Relaxed point defects in AgSnCuZnTe4 (I-4)

Each is one defect in a periodic cell, named by the atoms that it adds and removes. Nearby atoms may have rearranged, and its site needn't be the most stable one. Unless it was free, the lattice is the bulk crystal's, which may come from another functional.

One Te vacancy (Ag6Cu6Sn6Te23Zn6, charge -2), loosely relaxed in r2SCAN+rVV10:
47
Lattice="3.1148 -9.3445 -6.1539 3.1148 9.3445 -6.1539 9.3445 -3.1148 6.1539" pbc="T T T"
Te 7.443 -1.187 -10.385
Cu 6.133 -2.998 -9.056
Te 7.776 -4.603 -7.865
Te 10.937 -1.644 -7.852
Te 4.606 4.668 -7.803
Te 4.701 -1.624 -7.431
Sn 6.594 0.416 -6.497
Sn 6.2 -6.217 -6.226
Ag 9.316 -3.089 -6.133
Ag 3.108 3.091 -6.087
Sn 6.018 6.357 -5.962
Sn 12.641 -0.238 -5.945
Te 7.77 -1.445 -4.572
Te 4.673 1.432 -4.554
Te 10.768 1.477 -4.581
Te 7.733 4.556 -4.574
Te 7.895 -7.695 -4.544
Te 10.929 -4.606 -4.452
Te 4.704 -4.735 -4.395
Te 14.503 -1.897 -4.16
Zn 6.55 -9.564 -3.389
Cu 2.858 -5.96 -3.287
Cu 3.138 -0.07 -3.164
Cu 9.218 6.125 -3.178
Cu 9.418 -6.185 -3.103
Zn 6.255 -2.969 -3.136
Cu 9.325 -0.053 -3.095
Zn 6.147 3.014 -3.103
Zn 12.308 3.02 -3.114
Zn 12.626 -3.253 -2.868
Te 7.822 -4.66 -1.797
Te 1.612 1.545 -1.831
Te 10.813 -7.794 -1.67
Te 4.571 -1.584 -1.668
Te 10.938 -1.518 -1.704
Te 7.792 1.465 -1.674
Te 10.791 4.677 -1.724
Sn 9.368 -3.107 -0.04
Ag 6.207 -0.09 -0.046
Sn 9.296 3.099 0.013
Ag 12.34 -6.389 0.12
Ag 6.482 -5.982 0.097
Te 10.844 -4.697 1.715
Te 7.727 -1.633 1.683
Te 10.975 1.655 1.702
Zn 9.305 0.076 3.033
Ag 9.347 -3.092 5.85

One Zn vacancy (Ag6Cu6Sn6Te24Zn5, charge -2), relaxed in r2SCAN+rVV10:
47
Lattice="3.1148 -9.3445 -6.1539 3.1148 9.3445 -6.1539 9.3445 -3.1148 6.1539" pbc="T T T"
Cu 6.339 -3.168 -9.153
Cu 6.205 3.106 -9.172
Te 4.725 -1.629 -7.859
Te 10.932 -1.612 -7.853
Te 7.762 1.587 -7.778
Te 4.694 4.656 -7.768
Ag 9.252 -3.207 -6.287
Sn 6.247 -6.114 -6.202
Ag 3.122 -3.103 -6.156
Sn 12.427 0.022 -6.152
Ag 15.56 -3.112 -6.149
Sn 6.146 0.016 -6.089
Ag 9.251 3.22 -6.051
Ag 3.206 3.004 -6.05
Te 7.804 -7.753 -4.531
Te 10.862 -4.723 -4.544
Te 7.861 -1.582 -4.529
Te 14.04 -1.522 -4.46
Te 4.638 7.776 -4.484
Te 4.603 -4.691 -4.433
Te 10.83 1.538 -4.446
Te 4.825 1.606 -4.309
Te 7.647 4.636 -4.322
Cu 3.131 0.088 -3.16
Zn 6.227 -9.323 -3.08
Cu 9.317 -6.224 -3.115
Zn 12.441 -3.168 -3.093
Zn 6.229 -3.08 -3.075
Cu 9.279 -0.006 -3.004
Zn 12.451 3.124 -3.039
Te 7.734 1.661 -1.855
Te 4.753 4.505 -1.846
Te 10.871 -7.732 -1.691
Te 7.778 -4.732 -1.663
Te 4.641 -1.457 -1.701
Te 10.909 -1.519 -1.663
Te 1.574 1.524 -1.652
Te 10.855 4.722 -1.66
Ag 6.332 0.092 -0.102
Sn 9.322 2.981 -0.058
Sn 3.217 -3.11 0.044
Sn 9.328 -3.108 -0.004
Te 10.94 -4.628 1.689
Te 7.718 -1.556 1.66
Te 10.99 1.581 1.702
Cu 6.19 -3.165 2.989
Zn 9.364 -0.003 3.075

One Sn vacancy (Ag6Cu6Sn5Te24Zn6, charge -4), relaxed in r2SCAN+rVV10:
47
Lattice="3.1148 -9.3445 -6.1539 3.1148 9.3445 -6.1539 9.3445 -3.1148 6.1539" pbc="T T T"
Ag 6.215 0.004 -12.24
Cu 6.084 -3.054 -9.149
Te 10.895 -1.574 -7.881
Te 7.748 -4.583 -7.831
Te 4.731 4.625 -7.825
Te 4.903 -1.387 -7.657
Te 7.588 1.409 -7.669
Ag 3.256 -3.015 -6.266
Sn 6.211 -6.171 -6.154
Sn 12.468 -0.024 -6.16
Ag 9.217 3.009 -6.213
Ag 9.256 -2.987 -6.076
Ag 3.215 3.026 -6.08
Te 4.804 1.36 -4.656
Te 7.652 -1.354 -4.64
Te 7.845 -7.766 -4.534
Te 10.846 -4.647 -4.505
Te 10.85 1.507 -4.466
Te 7.779 4.653 -4.456
Te 4.643 -4.648 -4.446
Te 14.059 -1.5 -4.402
Te 4.633 7.748 -4.409
Zn 6.454 -3.054 -3.19
Cu 3.171 0.135 -3.158
Zn 5.986 3.031 -3.174
Cu 9.336 -6.209 -3.101
Cu 9.317 -0.166 -3.148
Cu 9.314 6.201 -3.082
Zn 6.133 -9.15 -2.996
Cu 3.264 -6.279 -3.006
Zn 12.562 -3.293 -2.964
Te 4.663 -1.526 -1.765
Te 7.825 1.503 -1.805
Te 10.903 -7.701 -1.665
Te 10.942 -1.529 -1.692
Te 1.563 1.509 -1.659
Te 7.779 -4.772 -1.622
Te 10.874 4.694 -1.642
Ag 6.262 -0.003 -0.089
Sn 3.14 -3.061 0.005
Sn 9.389 -3.126 -0.041
Sn 9.266 3.062 0.001
Te 10.976 -4.641 1.688
Te 7.743 -1.597 1.664
Te 10.958 1.576 1.652
Zn 9.365 -6.247 3.077
Zn 9.349 0.019 3.075

One Sn vacancy (Ag6Cu6Sn5Te24Zn6, charge -2, atomic moments summing to 1.4 μB), relaxed in r2SCAN+rVV10:
47
Lattice="3.1148 -9.3445 -6.1539 3.1148 9.3445 -6.1539 9.3445 -3.1148 6.1539" pbc="T T T"
Ag 6.236 0.001 -12.259
Cu 6.106 -3.07 -9.149
Zn 9.229 0.132 -9.145
Te 10.897 -1.57 -7.86
Te 7.751 -4.596 -7.829
Te 4.703 4.622 -7.823
Te 4.963 -1.357 -7.681
Te 7.547 1.454 -7.715
Ag 3.278 -3.002 -6.259
Sn 6.226 -6.207 -6.154
Ag 9.23 3.009 -6.216
Ag 9.253 -2.975 -6.088
Ag 3.195 3.011 -6.081
Te 7.64 -1.319 -4.602
Te 4.823 1.352 -4.628
Te 7.822 -7.789 -4.491
Te 4.651 -4.663 -4.454
Te 10.83 -4.648 -4.498
Te 10.856 1.518 -4.482
Te 7.792 4.656 -4.464
Te 14.049 -1.521 -4.437
Te 4.621 7.734 -4.421
Zn 6.378 -3.025 -3.159
Cu 9.337 -6.217 -3.098
Cu 9.331 -0.134 -3.147
Cu 3.185 0.106 -3.148
Zn 6.068 3.025 -3.145
Cu 9.309 6.21 -3.083
Cu 3.195 -6.245 -3.042
Zn 12.56 -3.289 -2.977
Te 7.841 1.497 -1.759
Te 10.919 -7.702 -1.677
Te 7.759 -4.766 -1.664
Te 10.925 -1.551 -1.69
Te 4.647 -1.516 -1.723
Te 1.584 1.496 -1.677
Te 10.881 4.715 -1.659
Ag 6.254 0.007 -0.058
Sn 9.366 -9.355 -0.011
Sn 3.125 -3.083 0.007
Sn 9.352 -3.134 -0.028
Sn 9.303 3.089 -0.003
Te 10.986 -4.639 1.665
Te 7.738 -1.593 1.67
Te 10.975 1.566 1.66
Zn 9.358 -6.231 3.06
Zn 9.355 0.005 3.07

One Sn vacancy (Ag6Cu6Sn5Te24Zn6, charge -3, atomic moments summing to 0.7 μB), relaxed in r2SCAN+rVV10:
47
Lattice="3.1148 -9.3445 -6.1539 3.1148 9.3445 -6.1539 9.3445 -3.1148 6.1539" pbc="T T T"
Ag 6.231 0.007 -12.246
Cu 6.088 -3.058 -9.155
Te 10.889 -1.566 -7.883
Te 7.744 -4.59 -7.847
Te 4.728 4.606 -7.825
Te 4.879 -1.404 -7.663
Te 7.575 1.403 -7.65
Ag 3.246 -3.026 -6.251
Sn 6.212 -6.178 -6.155
Ag 9.232 3.016 -6.243
Ag 9.245 -2.967 -6.102
Ag 3.206 3.011 -6.086
Te 7.635 -1.325 -4.605
Te 4.818 1.333 -4.625
Te 7.841 -7.766 -4.526
Te 10.83 -4.637 -4.512
Te 10.857 1.518 -4.495
Te 7.796 4.646 -4.467
Te 4.638 -4.655 -4.447
Te 14.071 -1.499 -4.41
Te 4.627 7.757 -4.401
Zn 6.385 -3.032 -3.159
Cu 9.332 -0.135 -3.158
Zn 6.057 3.021 -3.152
Cu 9.336 -6.204 -3.103
Cu 3.179 0.108 -3.14
Cu 9.309 6.204 -3.081
Zn 6.124 -9.137 -2.994
Cu 3.265 -6.281 -2.997
Zn 12.571 -3.287 -2.993
Te 7.846 1.497 -1.769
Te 10.903 -7.696 -1.673
Te 7.773 -4.754 -1.652
Te 4.641 -1.529 -1.721
Te 10.94 -1.538 -1.704
Te 1.571 1.506 -1.673
Te 10.891 4.706 -1.66
Ag 6.256 -0.002 -0.07
Sn 9.365 -9.374 -0.018
Sn 3.112 -3.083 0.026
Sn 9.375 -3.127 -0.041
Sn 9.297 3.092 -0.007
Te 10.973 -4.646 1.678
Te 7.741 -1.597 1.667
Te 10.97 1.568 1.653
Zn 9.367 -6.257 3.062
Zn 9.345 0.016 3.075

One Sn vacancy (Ag6Cu6Sn5Te24Zn6, charge -1, atomic moments summing to 0.7 μB), relaxed in r2SCAN+rVV10:
47
Lattice="3.1148 -9.3445 -6.1539 3.1148 9.3445 -6.1539 9.3445 -3.1148 6.1539" pbc="T T T"
Ag 6.248 0.005 -12.254
Cu 6.11 -3.07 -9.16
Zn 9.235 0.151 -9.168
Te 10.886 -1.568 -7.863
Te 7.748 -4.586 -7.826
Te 4.7 4.596 -7.818
Te 4.94 -1.37 -7.692
Te 7.543 1.435 -7.699
Sn 6.224 -6.208 -6.161
Ag 3.266 -3.002 -6.232
Ag 9.231 3.011 -6.208
Ag 9.256 -2.964 -6.089
Ag 3.191 3.003 -6.072
Te 7.634 -1.306 -4.588
Te 4.826 1.331 -4.61
Te 7.828 -7.777 -4.498
Te 4.642 -4.668 -4.457
Te 10.825 -4.646 -4.501
Te 10.856 1.513 -4.487
Te 7.791 4.653 -4.456
Te 14.061 -1.506 -4.447
Te 4.621 7.74 -4.415
Zn 6.353 -3.023 -3.162
Cu 9.341 -6.212 -3.099
Cu 9.326 -0.12 -3.141
Cu 3.193 0.1 -3.136
Zn 6.081 3.022 -3.138
Cu 9.306 6.209 -3.079
Cu 3.212 -6.254 -3.033
Zn 12.572 -3.272 -3.022
Te 10.932 -7.691 -1.687
Te 7.749 -4.772 -1.677
Te 10.932 -1.55 -1.697
Te 4.64 -1.518 -1.704
Te 1.585 1.491 -1.681
Te 7.841 1.495 -1.738
Te 10.895 4.723 -1.665
Sn 9.369 -9.35 -0.03
Sn 3.112 -3.1 0.012
Sn 9.345 -3.134 -0.034
Ag 6.252 0.005 -0.045
Sn 9.321 3.104 -0.017
Te 10.981 -4.636 1.669
Te 7.732 -1.598 1.673
Te 10.979 1.565 1.665
Zn 9.362 -6.241 3.052
Zn 9.357 -0.004 3.065

One interstitial Te atom (Ag6Cu6Sn6Te25Zn6, charge -2), loosely relaxed in r2SCAN+rVV10:
49
Lattice="3.1148 -9.3445 -6.1539 3.1148 9.3445 -6.1539 9.3445 -3.1148 6.1539" pbc="T T T"
Cu 6.221 3.01 -9.223
Zn 9.24 0.023 -9.149
Cu 6.452 -3.238 -8.906
Te 4.751 4.765 -8.005
Te 4.739 -1.579 -7.913
Te 11.059 -1.426 -7.901
Te 7.671 1.549 -7.689
Te 8.007 -4.706 -7.568
Ag 9.63 -2.933 -6.302
Ag 3.209 -3.153 -6.245
Sn 6.237 -6.266 -6.114
Sn 6.071 -0.045 -5.981
Ag 15.322 -3.361 -5.926
Ag 9.193 2.966 -5.896
Te 7.792 -1.769 -4.611
Te 4.315 1.697 -4.628
Te 12.485 -6.427 -4.502
Te 4.586 -4.748 -4.451
Te 7.77 -7.762 -4.359
Te 13.934 -1.545 -4.422
Te 7.712 4.781 -4.449
Te 10.448 -4.43 -4.253
Te 10.879 1.497 -4.317
Te 4.587 7.672 -4.343
Te 2.183 4.113 -3.935
Cu 9.108 -0.143 -3.185
Zn 6.018 3.131 -3.227
Zn 6.193 -3.164 -3.027
Zn 12.303 -3.113 -3.017
Cu 3.066 0.066 -3.04
Cu 9.084 -6.128 -2.885
Te 7.54 1.476 -1.981
Te 10.969 -7.695 -1.845
Te 10.819 4.867 -1.838
Te 10.745 -1.461 -1.687
Te 4.67 -1.434 -1.689
Te 7.567 -4.747 -1.409
Te 1.52 1.233 -1.339
Sn 10.098 2.212 -0.975
Ag 12.239 0.371 -0.348
Sn 9.429 -9.157 0.013
Sn 9.299 -3.081 0.002
Sn 3.078 -3.032 -0.035
Ag 6.211 0.169 0.014
Te 11.055 -4.595 1.537
Te 7.784 -1.434 1.627
Cu 6.21 -2.976 2.902
Zn 9.373 -5.968 2.977
Zn 9.488 -0.253 3.264

One interstitial Te atom (Ag6Cu6Sn6Te25Zn6, charge -1, atomic moments summing to 0.7 μB), loosely relaxed in r2SCAN+rVV10:
49
Lattice="3.1148 -9.3445 -6.1539 3.1148 9.3445 -6.1539 9.3445 -3.1148 6.1539" pbc="T T T"
Zn 9.278 0.022 -9.177
Cu 6.219 3.029 -9.209
Cu 6.444 -3.182 -8.946
Te 4.739 4.742 -7.967
Te 4.702 -1.568 -7.929
Te 11.036 -1.473 -7.884
Te 7.694 1.546 -7.724
Te 7.937 -4.736 -7.611
Ag 3.223 -3.169 -6.251
Ag 9.521 -2.964 -6.337
Sn 6.216 -6.298 -6.079
Ag 15.328 -3.361 -5.966
Sn 6.094 -0.046 -6.045
Ag 9.182 2.971 -5.916
Te 4.366 1.685 -4.666
Te 7.786 -1.718 -4.602
Te 12.441 -6.358 -4.472
Te 7.719 4.779 -4.461
Te 7.815 -7.771 -4.37
Te 4.592 -4.739 -4.441
Te 13.963 -1.556 -4.422
Te 10.878 1.499 -4.355
Te 4.606 7.698 -4.372
Te 10.391 -4.395 -4.259
Te 2.161 4.17 -3.909
Cu 9.125 -0.104 -3.181
Zn 6.044 3.139 -3.248
Cu 3.087 0.088 -3.063
Zn 6.203 -3.148 -3.031
Zn 12.289 -3.078 -3.043
Cu 9.081 -6.127 -2.873
Te 7.58 1.497 -1.927
Te 10.862 4.789 -1.859
Te 10.912 -7.705 -1.789
Te 4.68 -1.418 -1.699
Te 10.738 -1.449 -1.676
Te 7.564 -4.734 -1.408
Te 1.524 1.24 -1.369
Sn 10.097 2.231 -0.869
Ag 12.206 0.376 -0.291
Sn 9.408 -9.221 0.025
Sn 9.307 -3.099 0.012
Sn 3.091 -3.021 -0.046
Ag 6.263 0.111 0.032
Te 11.084 -4.598 1.531
Te 7.798 -1.482 1.683
Zn 9.42 -6.021 2.931
Cu 6.209 -3.026 2.949
Zn 9.461 -0.216 3.299

One interstitial Zn atom (Ag6Cu6Sn6Te24Zn7, charge +1, atomic moments summing to 0.7 μB), relaxed in r2SCAN+rVV10:
49
Lattice="3.1148 -9.3445 -6.1539 3.1148 9.3445 -6.1539 9.3445 -3.1148 6.1539" pbc="T T T"
Cu 6.288 -3.093 -9.218
Cu 6.2 3.138 -9.19
Te 10.908 -1.596 -7.863
Te 7.754 1.599 -7.85
Te 7.781 -4.604 -7.813
Te 4.698 -1.636 -7.841
Te 4.632 4.592 -7.784
Ag 3.184 -3.202 -6.175
Sn 6.216 0.008 -6.17
Sn 6.295 -6.246 -6.125
Ag 9.338 -3.053 -6.15
Sn 12.416 -0.016 -6.138
Ag 9.326 3.017 -6.107
Te 7.908 -7.832 -4.507
Te 7.803 -1.5 -4.459
Te 14.09 -1.508 -4.488
Te 4.554 1.543 -4.54
Te 7.819 4.698 -4.532
Te 4.622 7.783 -4.487
Te 4.662 -4.74 -4.444
Te 10.851 1.495 -4.413
Te 10.73 -4.567 -4.337
Zn 12.581 -3.167 -3.17
Zn 6.081 3.212 -3.236
Zn 6.236 -9.32 -3.093
Zn 6.24 -3.12 -3.079
Cu 9.308 -6.273 -3.045
Cu 3.19 -0.028 -3.044
Cu 9.292 0.004 -2.982
Te 10.996 4.88 -1.89
Te 7.721 -4.819 -1.68
Te 10.821 -1.628 -1.691
Te 7.801 1.685 -1.74
Te 10.86 -7.761 -1.643
Te 4.715 -1.519 -1.642
Te 1.671 1.465 -1.626
Zn 9.326 0.068 -0.085
Sn 9.388 -3.379 0.011
Sn 3.087 -3.101 -0.023
Ag 6.424 -0.003 -0.047
Ag 12.247 0.026 0.018
Sn 9.343 3.461 -0.023
Te 11.093 -4.744 1.717
Te 7.904 -1.612 1.668
Te 10.813 1.62 1.745
Cu 6.148 -3.09 3.019
Zn 9.386 -6.25 3.054
Zn 9.396 -0.032 3.283
Ag 9.334 -3.108 6.144

One interstitial Sn atom (Ag6Cu6Sn7Te24Zn6, charge +2), relaxed in r2SCAN+rVV10:
49
Lattice="3.1148 -9.3445 -6.1539 3.1148 9.3445 -6.1539 9.3445 -3.1148 6.1539" pbc="T T T"
Cu 6.24 -3.114 -9.234
Cu 6.238 3.11 -9.202
Zn 9.267 -0.085 -9.104
Te 7.817 -4.581 -7.859
Te 4.735 -1.599 -7.836
Te 10.953 -1.615 -7.824
Te 7.771 1.615 -7.8
Te 4.715 4.636 -7.837
Sn 6.223 -6.108 -6.199
Ag 9.324 -3.063 -6.154
Ag 3.162 3.109 -6.179
Ag 3.128 -9.306 -6.122
Ag 3.218 -3.049 -6.112
Sn 6.237 0.016 -6.13
Sn 6.224 6.233 -6.136
Sn 12.388 -0.033 -6.049
Te 10.914 -4.603 -4.497
Te 7.85 -1.508 -4.452
Te 4.64 1.56 -4.469
Te 7.838 4.693 -4.48
Te 4.619 7.776 -4.473
Te 7.667 -7.721 -4.409
Te 4.622 -4.693 -4.442
Te 14.085 -1.53 -4.441
Te 10.837 1.587 -4.425
Zn 6.252 -3.103 -3.108
Cu 3.124 0.031 -3.114
Cu 9.346 0.023 -3.062
Zn 6.235 3.129 -3.088
Cu 9.313 6.21 -3.083
Cu 9.323 -6.162 -3.008
Zn 12.513 -3.086 -3.004
Te 4.599 -1.561 -1.753
Te 11.021 4.83 -1.795
Te 7.782 -4.68 -1.651
Te 10.908 -1.471 -1.696
Te 7.861 1.568 -1.678
Te 1.658 1.483 -1.626
Te 10.898 -7.744 -1.5
Sn 9.406 -3.101 -0.053
Ag 6.04 -0.088 -0.06
Sn 9.533 3.277 -0.092
Ag 6.237 -6.222 0.008
Te 10.983 -4.611 1.648
Sn 7.591 1.514 1.583
Te 7.77 -1.635 1.692
Te 11.017 1.587 1.654
Zn 9.432 -6.229 3.037
Zn 9.466 -0.052 3.183

One interstitial Sn atom (Ag6Cu6Sn7Te24Zn6, charge +1, atomic moments summing to 0.7 μB), relaxed in r2SCAN+rVV10:
49
Lattice="3.1148 -9.3445 -6.1539 3.1148 9.3445 -6.1539 9.3445 -3.1148 6.1539" pbc="T T T"
Ag 6.188 -0.033 -12.222
Cu 6.225 -3.185 -9.212
Cu 6.21 3.099 -9.209
Zn 9.238 -0.073 -9.124
Te 4.747 -1.589 -7.872
Te 7.814 -4.617 -7.825
Te 10.927 -1.609 -7.824
Te 7.748 1.616 -7.789
Te 4.702 4.652 -7.843
Sn 6.23 -6.145 -6.165
Ag 3.264 -3.103 -6.184
Ag 9.308 -3.066 -6.161
Ag 3.161 3.133 -6.175
Sn 6.212 0.004 -6.119
Sn 12.383 -0.039 -6.051
Ag 9.317 3.108 -6.106
Te 4.629 1.569 -4.466
Te 7.8 4.698 -4.467
Te 4.597 7.72 -4.45
Te 7.685 -7.762 -4.409
Te 4.618 -4.71 -4.437
Te 10.795 -4.568 -4.409
Te 14.042 -1.556 -4.429
Te 7.832 -1.517 -4.45
Te 10.843 1.57 -4.417
Zn 6.242 -3.116 -3.088
Cu 3.117 0.027 -3.108
Cu 9.326 0.01 -3.066
Zn 6.231 3.093 -3.053
Cu 9.283 -6.203 -2.985
Zn 12.441 -3.093 -2.985
Te 11.146 4.975 -2.026
Te 4.618 -1.538 -1.738
Te 10.884 -1.454 -1.661
Te 7.944 1.647 -1.671
Te 7.752 -4.703 -1.617
Te 10.885 -7.784 -1.512
Te 1.657 1.414 -1.543
Ag 6.103 0.011 -0.125
Sn 9.713 3.483 -0.089
Sn 3.11 -3.102 0.006
Sn 9.391 -3.112 -0.035
Sn 7.742 1.62 1.514
Te 11.064 -4.628 1.572
Te 7.76 -1.567 1.638
Te 10.992 1.465 1.749
Zn 9.478 -6.209 2.962
Cu 6.163 -3.063 2.996
Zn 9.459 -0.14 3.25

Te in place of one Ag atom (Ag5Cu6Sn6Te25Zn6, charge +3), loosely relaxed in r2SCAN+rVV10:
48
Lattice="3.1148 -9.3445 -6.1539 3.1148 9.3445 -6.1539 9.3445 -3.1148 6.1539" pbc="T T T"
Cu 6.171 -3.166 -9.186
Cu 6.22 3.14 -9.182
Te 10.899 -1.632 -7.859
Te 7.759 -4.645 -7.836
Te 4.69 -1.608 -7.838
Te 7.744 1.613 -7.807
Te 4.662 4.622 -7.796
Ag 3.148 -3.121 -6.155
Ag 9.322 -3.109 -6.169
Sn 6.259 -6.181 -6.058
Sn 6.227 -0.025 -6.14
Te 7.868 -7.782 -4.47
Te 10.809 -4.677 -4.474
Te 7.832 -1.557 -4.478
Te 4.629 1.538 -4.483
Te 7.84 4.647 -4.47
Te 4.604 -4.675 -4.434
Te 13.916 -1.397 -4.363
Te 10.845 1.518 -4.438
Te 4.747 7.598 -4.322
Cu 9.327 -6.223 -3.067
Zn 6.251 -3.12 -3.062
Cu 3.158 -0.041 -3.116
Cu 9.313 -0.02 -3.095
Zn 6.219 3.089 -3.059
Zn 6.266 -9.255 -3.011
Zn 12.384 -3.187 -3.002
Te 1.704 1.632 -1.839
Te 10.797 4.646 -1.8
Te 10.897 -7.693 -1.686
Te 7.807 -4.723 -1.677
Te 4.693 -1.485 -1.694
Te 10.864 -1.498 -1.691
Te 7.828 1.506 -1.706
Sn 9.279 -9.27 -0.094
Sn 3.201 -3.158 -0.059
Ag 6.27 -6.245 -0.015
Sn 9.348 -3.119 -0.017
Te 0.025 0.025 -0.009
Ag 6.254 0.008 -0.018
Ag 12.446 -0.05 -0.009
Sn 9.278 3.075 0.071
Te 10.976 -4.644 1.646
Te 7.734 -1.591 1.658
Te 10.962 1.55 1.666
Zn 9.443 -6.264 2.988
Cu 6.188 -3.102 3.019
Zn 9.242 0.053 3.008

Te in place of one Ag atom (Ag5Cu6Sn6Te25Zn6, charge +1), loosely relaxed in r2SCAN+rVV10:
48
Lattice="3.1148 -9.3445 -6.1539 3.1148 9.3445 -6.1539 9.3445 -3.1148 6.1539" pbc="T T T"
Cu 6.155 -3.219 -9.226
Cu 6.191 3.243 -9.122
Te 7.821 -4.607 -7.852
Te 4.686 -1.639 -7.858
Te 7.729 1.609 -7.865
Te 10.958 -1.611 -7.844
Te 4.581 4.68 -7.8
Ag 9.383 -3.093 -6.175
Sn 6.239 -0.035 -6.186
Sn 6.271 -6.171 -6.134
Ag 3.116 -3.105 -6.147
Te 3.726 -8.769 -5.697
Te 7.853 -7.791 -4.509
Te 4.599 -4.692 -4.461
Te 10.823 -4.743 -4.517
Te 7.832 -1.569 -4.506
Te 4.637 1.509 -4.524
Te 10.806 1.524 -4.472
Te 7.849 4.639 -4.489
Te 13.899 -1.363 -4.29
Te 4.776 7.596 -4.301
Cu 3.166 -0.105 -3.184
Cu 9.319 -6.254 -3.09
Zn 12.386 -3.233 -3.067
Zn 6.241 -3.136 -3.099
Cu 9.306 -0.028 -3.101
Zn 6.227 3.079 -3.092
Zn 12.334 3.164 -3.069
Cu 9.319 6.135 -3.058
Zn 6.303 -9.279 -3.01
Te 1.772 1.674 -1.935
Te 10.878 -7.719 -1.675
Te 7.798 -4.739 -1.701
Te 4.652 -1.545 -1.702
Te 10.856 -1.548 -1.72
Te 7.756 1.441 -1.706
Te 10.854 4.73 -1.606
Sn 9.295 3.077 -0.072
Sn 9.29 -9.299 -0.036
Ag 6.232 -6.265 -0.044
Sn 3.152 -3.188 -0.046
Sn 9.323 -3.13 -0.016
Ag 6.216 -0.061 -0.015
Ag 12.415 -0.064 -0.019
Te 10.892 1.542 1.627
Te 10.892 -4.691 1.67
Te 7.682 -1.648 1.677
Zn 9.202 0.038 2.975

Te in place of one Cu atom (Ag6Cu5Sn6Te25Zn6, charge +1), loosely relaxed in r2SCAN+rVV10:
48
Lattice="3.1148 -9.3445 -6.1539 3.1148 9.3445 -6.1539 9.3445 -3.1148 6.1539" pbc="T T T"
Cu 6.263 -3.065 -9.25
Te 5.528 2.804 -8.453
Te 7.865 -4.585 -7.957
Te 4.711 -1.626 -7.837
Te 10.953 -1.561 -7.814
Te 8.033 1.402 -7.743
Te 4.029 5.086 -7.398
Sn 6.36 -6.171 -6.256
Ag 9.333 -3.084 -6.201
Ag 3.286 -3.235 -6.102
Sn 6.263 -0.07 -6.137
Te 7.973 -7.768 -4.62
Te 13.91 -1.693 -4.598
Te 7.856 4.754 -4.56
Te 4.726 -4.893 -4.487
Te 10.795 -4.714 -4.532
Te 7.847 -1.586 -4.454
Te 4.716 1.533 -4.469
Te 10.833 1.561 -4.397
Te 4.667 7.858 -4.432
Zn 6.445 -9.344 -3.24
Zn 6.223 -3.212 -3.176
Cu 9.367 -6.272 -3.089
Cu 3.16 -0.019 -3.128
Cu 9.331 -0.046 -3.068
Zn 6.328 3.151 -3.137
Zn 12.367 -3.248 -3.044
Te 4.675 -1.57 -1.779
Te 10.949 -7.705 -1.679
Te 7.828 -4.756 -1.729
Te 10.879 -1.546 -1.697
Te 1.683 1.542 -1.749
Te 7.86 1.533 -1.724
Te 10.818 4.9 -1.654
Ag 6.297 -0.08 -0.136
Ag 0.162 0.044 -0.073
Sn 9.305 -9.179 -0.037
Ag 6.306 -6.196 0.024
Sn 9.347 -3.163 -0.039
Sn 3.103 -3.007 -0.016
Sn 9.362 3.137 -0.014
Ag 12.214 -0.19 0.251
Te 11.03 -4.664 1.591
Te 7.778 -1.587 1.635
Te 10.872 1.638 1.788
Zn 9.235 -5.961 2.941
Cu 6.185 -3.03 3.023
Zn 9.321 -0.04 3.108

Te in place of one Zn atom (Ag6Cu6Sn6Te25Zn5, charge +1, atomic moments summing to 0.7 μB), loosely relaxed in r2SCAN+rVV10:
48
Lattice="3.1148 -9.3445 -6.1539 3.1148 9.3445 -6.1539 9.3445 -3.1148 6.1539" pbc="T T T"
Cu 6.041 -2.929 -9.378
Cu 6.156 3.058 -9.194
Te 10.93 -1.594 -7.869
Te 4.559 -1.603 -7.833
Te 7.707 1.542 -7.834
Te 4.624 4.592 -7.845
Te 7.347 -4.238 -7.639
Ag 9.399 -3.115 -6.172
Ag 9.359 3.006 -6.234
Sn 6.147 6.231 -6.203
Sn 6.11 -6.21 -6.092
Sn 6.151 -0.046 -6.149
Ag 3.161 3.015 -6.141
Te 8.048 4.848 -4.639
Te 7.819 -7.739 -4.508
Te 10.848 -4.759 -4.52
Te 7.79 -1.597 -4.494
Te 14.064 -1.578 -4.506
Te 10.89 1.503 -4.518
Te 4.637 7.8 -4.485
Te 4.532 -4.71 -4.386
Te 4.679 1.537 -4.424
Zn 12.429 -3.141 -3.152
Cu 9.483 -0.188 -3.234
Zn 6.24 -9.318 -3.08
Cu 9.33 -6.245 -3.083
Zn 6.2 -3.148 -3.051
Cu 3.134 0.021 -3.117
Zn 12.438 3.119 -3.085
Te 6.602 3.581 -2.44
Te 10.891 -7.74 -1.702
Te 7.804 -4.742 -1.684
Te 10.927 -1.576 -1.682
Te 4.621 -1.526 -1.688
Te 1.587 1.506 -1.692
Te 10.844 4.7 -1.706
Te 8.05 1.154 -1.639
Sn 9.382 -9.368 -0.037
Ag 12.416 -6.262 0.042
Sn 9.337 -3.134 -0.004
Ag 6.166 -0.021 -0.001
Sn 9.383 3.034 -0.007
Te 10.938 -4.647 1.696
Te 7.805 -1.503 1.66
Te 11.016 1.547 1.65
Cu 6.319 -3.007 3.049
Zn 9.406 0.038 3.094
Ag 9.336 -3.137 6.095
